Relaxed surfaces of CuMn2 (I4/mmm)

Miller indices refer to the conventional cell with roughly a = 3.0 Å, c = 8.2 Å. A slab's termination, or an adsorbate's site, needn't be the most stable one. Unless it was free, the lattice is the bulk crystal's, which may come from another functional.

A (001) slab (4 Cu and 8 Mn atoms, net moment 0.4 μB), relaxed in r2SCAN with the first 4 atoms held:
12
Lattice="3.131 0 0 0 3.131 0 0 0 29.2891" pbc="T T F"
Mn 0 0 12.617
Cu 1.565 1.565 13.969
Mn 0 0 15.32
Mn 1.565 1.565 16.707
Mn 0 0 7.102
Mn 1.565 1.565 8.506
Cu 0 0 9.875
Mn 1.565 1.565 11.222
Cu 0 0 18.073
Mn 1.565 1.565 19.413
Mn 0 0 20.841
Cu 1.565 1.565 22.105

A (110) slab (5 Cu and 10 Mn atoms), relaxed in r2SCAN:
15
Lattice="4.4278 0 0 -2.2139 4.0902 0 0 0 23.1357" pbc="T T F"
Mn 2.214 1.355 7.141
Mn 0 2.735 7.141
Cu 0 0 7.216
Cu 2.214 0 9.35
Mn 0 1.359 9.353
Mn 2.214 2.731 9.353
Cu 0 0 11.568
Mn 2.214 1.349 11.568
Mn 0 2.741 11.568
Cu 2.214 0 13.786
Mn 0 1.359 13.782
Mn 2.214 2.731 13.782
Cu 0 0 15.92
Mn 2.214 1.355 15.995
Mn 0 2.735 15.995

A (103) slab (6 Cu and 12 Mn atoms), relaxed in r2SCAN:
18
Lattice="3.131 0 0 -1.5655 6.2278 0 0 0 24.5791" pbc="T T F"
Mn 0 1.76 7.117
Mn 0 5.812 7.094
Cu 1.565 3.809 7.289
Cu 1.565 1.522 9.172
Mn 0 3.588 9.236
Mn 1.565 5.698 9.202
Mn 0 1.222 11.241
Mn 1.565 3.307 11.287
Cu 0 5.38 11.26
Mn 1.565 0.933 13.338
Cu 0 3.003 13.319
Mn 1.565 5.076 13.292
Mn 0 4.795 15.342
Cu 0 0.634 15.407
Mn 1.565 2.685 15.377
Cu 1.565 4.575 17.289
Mn 1.565 0.395 17.462
Mn 0 2.571 17.485

A (105) slab (16 Cu and 32 Mn atoms), relaxed in r2SCAN:
48
Lattice="3.131 0 0 0 17.6632 0 0 0 25.8803" pbc="T T F"
Cu 0 17.348 7.365
Mn 1.565 1.748 7.545
Mn 0 10.761 7.581
Mn 0 3.931 8.039
Mn 1.565 12.871 8.103
Cu 1.565 5.962 8.644
Cu 0 14.939 8.66
Mn 0 8.028 8.945
Mn 1.565 16.869 9.214
Mn 1.565 10.096 9.539
Mn 0 1.26 9.59
Cu 1.565 3.272 9.988
Cu 0 12.118 10.026
Mn 0 5.3 10.48
Mn 1.565 14.141 10.531
Mn 1.565 7.364 10.954
Mn 0 16.156 11.122
Cu 1.565 0.509 11.542
Cu 0 9.348 11.471
Mn 0 2.528 11.948
Mn 1.565 11.355 11.952
Mn 1.565 4.554 12.417
Mn 0 13.375 12.492
Cu 0 6.585 12.868
Cu 1.565 15.373 13.01
Mn 1.565 8.583 13.387
Mn 0 17.403 13.462
Mn 1.565 1.766 13.931
Mn 0 10.603 13.926
Cu 0 3.785 14.337
Cu 1.565 12.609 14.408
Mn 1.565 5.802 14.758
Mn 0 14.594 14.925
Mn 0 7.817 15.348
Mn 1.565 16.658 15.399
Cu 0 1.023 15.891
Cu 1.565 9.839 15.852
Mn 1.565 3.035 16.289
Mn 0 11.862 16.339
Mn 0 5.089 16.665
Mn 1.565 13.93 16.933
Cu 1.565 7.018 17.22
Cu 0 15.996 17.235
Mn 1.565 0.363 17.84
Mn 0 9.087 17.776
Mn 0 2.546 18.333
Mn 1.565 11.197 18.297
Cu 1.565 4.609 18.514

A (001) slab (16 Cu and 32 Mn atoms), relaxed in r2SCAN:
48
Lattice="3.131 0 0 0 12.5238 0 0 0 30.6407" pbc="T T F"
Cu 0 9.637 7.252
Cu 0 12.28 7.252
Mn 1.565 1.563 8.398
Mn 1.565 4.696 8.427
Mn 1.565 7.83 8.398
Mn 1.565 10.958 8.652
Mn 0 3.142 9.842
Mn 0 6.251 9.842
Mn 0 0.047 9.923
Mn 0 9.345 9.923
Cu 1.565 1.604 11.231
Cu 1.565 4.696 11.216
Cu 1.565 7.789 11.231
Cu 1.565 10.958 11.264
Mn 0 0.018 12.595
Mn 0 3.146 12.579
Mn 0 6.247 12.579
Mn 0 9.375 12.595
Mn 1.565 1.576 13.973
Mn 1.565 4.696 13.972
Mn 1.565 7.817 13.973
Mn 1.565 10.958 13.973
Cu 0 0.008 15.32
Cu 0 3.138 15.32
Cu 0 6.255 15.32
Cu 0 9.385 15.32
Mn 1.565 1.575 16.668
Mn 1.565 4.696 16.669
Mn 1.565 7.817 16.668
Mn 1.565 10.958 16.668
Mn 0 0.018 18.046
Mn 0 9.375 18.046
Mn 0 3.146 18.062
Mn 0 6.247 18.062
Cu 1.565 1.604 19.41
Cu 1.565 4.696 19.424
Cu 1.565 7.789 19.41
Cu 1.565 10.958 19.377
Mn 0 0.048 20.717
Mn 0 9.345 20.717
Mn 0 3.142 20.798
Mn 0 6.251 20.798
Mn 1.565 10.958 21.988
Mn 1.565 1.564 22.242
Mn 1.565 4.696 22.213
Mn 1.565 7.829 22.242
Cu 0 9.637 23.388
Cu 0 12.28 23.388
